Relaxed structures: Fm-3m ZrO2(110) on Ibam SiSe2(010)

6 cells of ZrO2(110) on 3 of SiSe2(010), with [1-1-2] along [100]; the film is strained by −0.3% and −3.5% in the plane and +1.5% along its normal. The learned potential PET-MAD placed the film on the substrate, for up to three pairs of terminations. DFT then relaxed up to 6 Å on each side of the interface, with the rest of the substrate held and the rest of the film rigid, and the same atoms of each slab alone.

The interface (132 O, 48 Se, 24 Si and 66 Zr atoms), relaxed in r2SCAN+rVV10:
270
Lattice="0 6.0077 0 -17.5523 0 0 0 0 51.2" pbc="T T F"
Se -14.628 1.771 6.548
Se -8.777 1.771 6.548
Se -2.926 1.771 6.548
Se -11.704 4.267 6.558
Se -5.853 4.267 6.558
Se -0.002 4.267 6.558
Si -16.093 3.014 7.774
Si -13.165 3.014 7.778
Si -10.242 3.014 7.774
Si -7.315 3.014 7.778
Si -4.391 3.014 7.774
Si -1.464 3.014 7.778
Se -11.702 1.739 8.978
Se -5.851 1.739 8.978
Se -0.001 1.739 8.978
Se -14.63 4.278 8.987
Se -8.78 4.278 8.987
Se -2.929 4.278 8.987
Se -14.627 1.283 11.441
Se -8.776 1.283 11.441
Se -2.925 1.283 11.441
Se -11.701 4.725 11.441
Se -5.851 4.725 11.441
Se 0 4.725 11.441
Si -16.09 0 12.637
Si -13.164 0 12.637
Si -10.239 0 12.637
Si -7.313 0 12.637
Si -4.388 0 12.637
Si -1.463 0 12.637
Se -11.701 1.283 13.834
Se -5.851 1.283 13.834
Se 0 1.283 13.834
Se -14.627 4.725 13.834
Se -8.776 4.725 13.834
Se -2.925 4.725 13.834
Se -14.627 1.721 16.262
Se -8.776 1.721 16.262
Se -2.925 1.721 16.262
Se -11.701 4.287 16.262
Se -5.851 4.287 16.262
Se 0 4.287 16.262
Si -16.09 3.004 17.458
Si -13.164 3.004 17.458
Si -10.239 3.004 17.458
Si -7.313 3.004 17.458
Si -4.388 3.004 17.458
Si -1.463 3.004 17.458
Se -11.701 1.721 18.654
Se -5.851 1.721 18.654
Se 0 1.721 18.654
Se -14.627 4.287 18.654
Se -8.776 4.287 18.654
Se -2.925 4.287 18.654
Se -14.714 0.882 21.14
Se -8.934 1.402 21.132
Se -11.554 4.592 21.114
Se -5.773 5.12 21.134
Se -2.644 1.496 21.313
Se -0.287 4.5 21.292
Si -7.304 0.325 22.307
Si -13.185 5.661 22.298
Si -10.244 5.992 22.346
Si -4.368 0.437 22.371
Si -16.118 5.551 22.365
Si -1.465 5.992 22.604
Se -5.929 1.842 23.296
Se -14.557 4.146 23.285
Se -11.862 1.111 23.51
Se -8.624 4.856 23.497
Se -17.287 0.757 23.901
Se -3.204 5.195 23.883
O -13.925 0.936 26.338
O -16.833 2.93 26.333
O -12.504 2.913 26.349
O -8.044 2.918 26.345
O -3.713 2.898 26.326
O -10.967 4.921 26.346
O -6.622 4.894 26.337
O -9.578 0.91 26.352
O -5.126 0.913 26.401
O -0.842 0.926 26.426
O -15.419 4.913 26.4
O -2.15 4.898 26.426
Zr -11.734 0.911 26.568
Zr -2.978 0.928 26.615
Zr -14.653 2.928 26.598
Zr -5.888 2.904 26.591
Zr -8.805 4.923 26.567
Zr -0.013 4.905 26.619
Zr -8.814 1.916 28.041
Zr -11.727 3.919 28.039
Zr -0.039 1.914 28.084
Zr -2.953 3.918 28.081
Zr -14.652 5.931 28.062
Zr -5.89 5.909 28.063
O -15.405 1.939 28.214
O -11 1.91 28.205
O -6.633 1.929 28.221
O -2.248 1.926 28.244
O -13.908 3.909 28.225
O -9.54 3.928 28.204
O -5.134 3.896 28.21
O -0.74 3.912 28.247
O -16.842 5.918 28.23
O -12.474 5.935 28.196
O -8.065 5.909 28.197
O -3.696 5.926 28.229
O -13.926 0.89 30.029
O -9.549 0.923 30.027
O -5.155 0.889 30.033
O -0.777 0.926 30.032
O -12.471 2.923 30.043
O -8.082 2.895 30.041
O -15.399 4.929 30.036
O -11.003 4.895 30.026
O -6.626 4.927 30.03
O -2.224 4.892 30.031
Zr -11.73 0.914 30.085
Zr -2.967 0.914 30.097
O -16.844 2.889 30.056
Zr -14.652 2.915 30.095
Zr -5.892 2.912 30.093
O -3.71 2.929 30.057
Zr -8.815 4.913 30.085
Zr -0.026 4.912 30.098
O -15.396 1.928 31.857
O -11 1.897 31.857
Zr -8.811 1.913 31.858
O -6.62 1.928 31.857
O -2.224 1.897 31.857
Zr -0.035 1.913 31.858
O -13.926 3.9 31.857
Zr -11.736 3.916 31.858
O -9.545 3.93 31.857
O -5.149 3.9 31.857
Zr -2.96 3.916 31.858
O -0.769 3.93 31.857
O -16.851 5.902 31.857
Zr -14.661 5.918 31.858
O -12.471 5.933 31.857
O -8.075 5.902 31.857
Zr -5.885 5.918 31.858
O -3.694 5.933 31.857
O -13.926 0.896 33.68
Zr -11.736 0.912 33.681
O -9.545 0.927 33.68
O -5.149 0.896 33.68
Zr -2.96 0.912 33.681
O -0.769 0.927 33.68
O -16.851 2.899 33.68
Zr -14.661 2.914 33.681
O -12.471 2.929 33.68
O -8.075 2.899 33.68
Zr -5.885 2.914 33.681
O -3.694 2.929 33.68
O -15.396 4.932 33.68
O -11 4.901 33.68
Zr -8.811 4.917 33.681
O -6.62 4.932 33.68
O -2.224 4.901 33.68
Zr -0.035 4.917 33.681
O -15.396 1.928 35.504
O -11 1.897 35.504
Zr -8.811 1.913 35.505
O -6.62 1.928 35.504
O -2.224 1.897 35.504
Zr -0.035 1.913 35.505
O -13.926 3.9 35.504
Zr -11.736 3.916 35.505
O -9.545 3.93 35.504
O -5.149 3.9 35.504
Zr -2.96 3.916 35.505
O -0.769 3.93 35.504
O -16.851 5.902 35.504
Zr -14.661 5.918 35.505
O -12.471 5.933 35.504
O -8.075 5.902 35.504
Zr -5.885 5.918 35.505
O -3.694 5.933 35.504
O -13.926 0.896 37.327
Zr -11.736 0.912 37.328
O -9.545 0.927 37.327
O -5.149 0.896 37.327
Zr -2.96 0.912 37.328
O -0.769 0.927 37.327
O -16.851 2.899 37.327
Zr -14.661 2.914 37.328
O -12.471 2.929 37.327
O -8.075 2.899 37.327
Zr -5.885 2.914 37.328
O -3.694 2.929 37.327
O -15.396 4.932 37.327
O -11 4.901 37.327
Zr -8.811 4.917 37.328
O -6.62 4.932 37.327
O -2.224 4.901 37.327
Zr -0.035 4.917 37.328
O -15.396 1.928 39.151
O -11 1.897 39.151
Zr -8.811 1.913 39.151
O -6.62 1.928 39.151
O -2.224 1.897 39.151
Zr -0.035 1.913 39.151
O -13.926 3.9 39.151
Zr -11.736 3.916 39.151
O -9.545 3.93 39.151
O -5.149 3.9 39.151
Zr -2.96 3.916 39.151
O -0.769 3.93 39.151
O -16.851 5.902 39.151
Zr -14.661 5.918 39.151
O -12.471 5.933 39.151
O -8.075 5.902 39.151
Zr -5.885 5.918 39.151
O -3.694 5.933 39.151
Zr -11.737 0.914 40.897
Zr -2.96 0.914 40.897
Zr -14.662 2.916 40.897
Zr -5.886 2.916 40.897
Zr -8.811 4.919 40.897
Zr -0.035 4.919 40.897
O -13.917 0.907 40.964
O -9.539 0.933 40.966
O -5.141 0.907 40.964
O -0.762 0.933 40.966
O -16.842 2.91 40.964
O -12.464 2.936 40.966
O -8.066 2.91 40.964
O -3.688 2.936 40.966
O -15.389 4.939 40.966
O -10.991 4.913 40.964
O -6.613 4.939 40.966
O -2.215 4.913 40.964
O -15.403 1.914 42.781
O -11.001 1.893 42.779
O -6.627 1.914 42.781
O -2.225 1.893 42.779
O -13.927 3.896 42.779
O -9.553 3.917 42.781
O -5.15 3.896 42.779
O -0.776 3.917 42.781
O -16.852 5.899 42.779
O -12.478 5.919 42.781
O -8.076 5.899 42.779
O -3.702 5.919 42.781
Zr -8.81 1.908 42.951
Zr -0.034 1.908 42.951
Zr -11.736 3.911 42.951
Zr -2.96 3.911 42.951
Zr -14.661 5.913 42.951
Zr -5.885 5.913 42.951
Zr -11.738 0.91 44.391
Zr -2.962 0.91 44.391
Zr -14.664 2.912 44.391
Zr -5.888 2.912 44.391
Zr -8.813 4.915 44.391
Zr -0.037 4.915 44.391
O -9.568 0.903 44.647
O -0.792 0.903 44.647
O -12.493 2.906 44.647
O -3.717 2.906 44.647
O -15.419 4.908 44.647
O -6.643 4.908 44.647
O -13.895 0.928 44.651
O -5.119 0.928 44.651
O -16.821 2.931 44.651
O -8.045 2.931 44.651
O -10.97 4.933 44.651
O -2.194 4.933 44.651

The strained slab of Fm-3m ZrO2(110) alone (132 O and 66 Zr atoms), relaxed in r2SCAN+rVV10:
198
Lattice="0 6.0077 0 -17.5523 0 0 0 0 32" pbc="T T F"
O -9.564 0.907 6.844
O -0.787 0.907 6.845
O -12.489 2.909 6.845
O -3.713 2.909 6.844
O -15.414 4.912 6.844
O -6.638 4.912 6.844
O -13.898 0.934 6.865
O -5.122 0.934 6.865
O -16.823 2.936 6.865
O -8.047 2.937 6.866
O -10.972 4.939 6.864
O -2.196 4.939 6.864
Zr -11.701 0.952 7.101
Zr -2.925 0.952 7.101
Zr -14.627 2.954 7.101
Zr -5.851 2.954 7.101
Zr -8.776 4.957 7.101
Zr 0 4.957 7.101
Zr -8.785 1.952 8.542
Zr -0.009 1.952 8.541
Zr -11.71 3.955 8.54
Zr -2.934 3.955 8.54
Zr -14.635 5.957 8.54
Zr -5.859 5.957 8.54
O -15.356 1.987 8.717
O -10.949 1.967 8.712
O -6.58 1.988 8.717
O -2.173 1.967 8.711
O -13.875 3.969 8.711
O -9.506 3.99 8.717
O -5.099 3.969 8.711
O -0.729 3.99 8.717
O -16.8 5.972 8.711
O -12.431 5.992 8.716
O -8.024 5.972 8.711
O -3.655 5.993 8.716
O -13.987 0.81 10.523
O -5.212 0.81 10.523
O -16.913 2.812 10.523
O -8.137 2.812 10.523
O -11.063 4.815 10.523
O -2.286 4.815 10.523
O -9.607 0.841 10.55
O -0.832 0.841 10.55
Zr -11.735 0.894 10.6
Zr -2.959 0.894 10.6
O -12.533 2.844 10.551
O -3.757 2.844 10.551
Zr -14.66 2.897 10.6
Zr -5.883 2.897 10.6
O -15.459 4.846 10.551
O -6.683 4.846 10.551
Zr -8.809 4.9 10.6
Zr -0.033 4.9 10.6
O -15.398 1.926 12.358
O -11.002 1.895 12.358
Zr -8.813 1.911 12.359
O -6.622 1.926 12.358
O -2.226 1.895 12.358
Zr -0.036 1.911 12.359
O -13.928 3.898 12.358
Zr -11.738 3.913 12.359
O -9.547 3.928 12.358
O -5.151 3.898 12.358
Zr -2.962 3.913 12.359
O -0.771 3.928 12.358
O -16.853 5.9 12.358
Zr -14.663 5.916 12.359
O -12.473 5.931 12.358
O -8.077 5.9 12.358
Zr -5.887 5.916 12.359
O -3.696 5.931 12.358
O -13.928 0.894 14.181
Zr -11.738 0.91 14.182
O -9.547 0.924 14.182
O -5.151 0.894 14.181
Zr -2.962 0.91 14.182
O -0.771 0.924 14.182
O -16.853 2.896 14.181
Zr -14.663 2.912 14.182
O -12.473 2.927 14.182
O -8.077 2.896 14.181
Zr -5.887 2.912 14.182
O -3.696 2.927 14.182
O -15.398 4.929 14.182
O -11.002 4.899 14.181
Zr -8.813 4.915 14.182
O -6.622 4.929 14.182
O -2.226 4.899 14.181
Zr -0.036 4.915 14.182
O -15.398 1.926 16.005
O -11.002 1.895 16.005
Zr -8.813 1.911 16.006
O -6.622 1.926 16.005
O -2.226 1.895 16.005
Zr -0.036 1.911 16.006
O -13.928 3.898 16.005
Zr -11.738 3.913 16.006
O -9.547 3.928 16.005
O -5.151 3.898 16.005
Zr -2.962 3.913 16.006
O -0.771 3.928 16.005
O -16.853 5.9 16.005
Zr -14.663 5.916 16.006
O -12.473 5.931 16.005
O -8.077 5.9 16.005
Zr -5.887 5.916 16.006
O -3.696 5.931 16.005
O -13.928 0.894 17.828
Zr -11.738 0.91 17.829
O -9.547 0.924 17.829
O -5.151 0.894 17.828
Zr -2.962 0.91 17.829
O -0.771 0.924 17.829
O -16.853 2.896 17.828
Zr -14.663 2.912 17.829
O -12.473 2.927 17.829
O -8.077 2.896 17.828
Zr -5.887 2.912 17.829
O -3.696 2.927 17.829
O -15.398 4.929 17.829
O -11.002 4.899 17.828
Zr -8.813 4.915 17.829
O -6.622 4.929 17.829
O -2.226 4.899 17.828
Zr -0.036 4.915 17.829
O -15.398 1.926 19.652
O -11.002 1.895 19.652
Zr -8.813 1.911 19.653
O -6.622 1.926 19.652
O -2.226 1.895 19.652
Zr -0.036 1.911 19.653
O -13.928 3.898 19.652
Zr -11.738 3.913 19.653
O -9.547 3.928 19.652
O -5.151 3.898 19.652
Zr -2.962 3.913 19.653
O -0.771 3.928 19.652
O -16.853 5.9 19.652
Zr -14.663 5.916 19.653
O -12.473 5.931 19.652
O -8.077 5.9 19.652
Zr -5.887 5.916 19.653
O -3.696 5.931 19.652
Zr -11.739 0.912 21.398
Zr -2.962 0.912 21.398
Zr -14.664 2.914 21.398
Zr -5.888 2.914 21.398
Zr -8.813 4.917 21.398
Zr -0.037 4.917 21.398
O -13.919 0.905 21.465
O -9.54 0.931 21.467
O -5.143 0.905 21.465
O -0.764 0.931 21.467
O -16.844 2.908 21.465
O -12.466 2.934 21.467
O -8.068 2.908 21.465
O -3.69 2.934 21.467
O -15.391 4.936 21.467
O -10.993 4.91 21.465
O -6.615 4.936 21.467
O -2.217 4.91 21.465
O -15.405 1.912 23.282
O -11.003 1.891 23.28
O -6.629 1.912 23.282
O -2.227 1.891 23.28
O -13.928 3.894 23.28
O -9.555 3.914 23.282
O -5.152 3.894 23.28
O -0.778 3.914 23.282
O -16.854 5.896 23.28
O -12.48 5.917 23.282
O -8.078 5.896 23.28
O -3.704 5.917 23.282
Zr -8.812 1.906 23.452
Zr -0.036 1.906 23.452
Zr -11.738 3.908 23.452
Zr -2.962 3.908 23.452
Zr -14.663 5.911 23.452
Zr -5.887 5.911 23.452
Zr -11.74 0.907 24.892
Zr -2.964 0.907 24.892
Zr -14.666 2.91 24.892
Zr -5.889 2.91 24.892
Zr -8.815 4.912 24.892
Zr -0.039 4.912 24.892
O -9.57 0.901 25.148
O -0.794 0.901 25.148
O -12.495 2.903 25.148
O -3.719 2.903 25.148
O -15.421 4.906 25.148
O -6.645 4.906 25.148
O -13.898 0.926 25.152
O -5.121 0.926 25.152
O -16.823 2.928 25.152
O -8.047 2.928 25.152
O -10.972 4.931 25.152
O -2.196 4.931 25.152
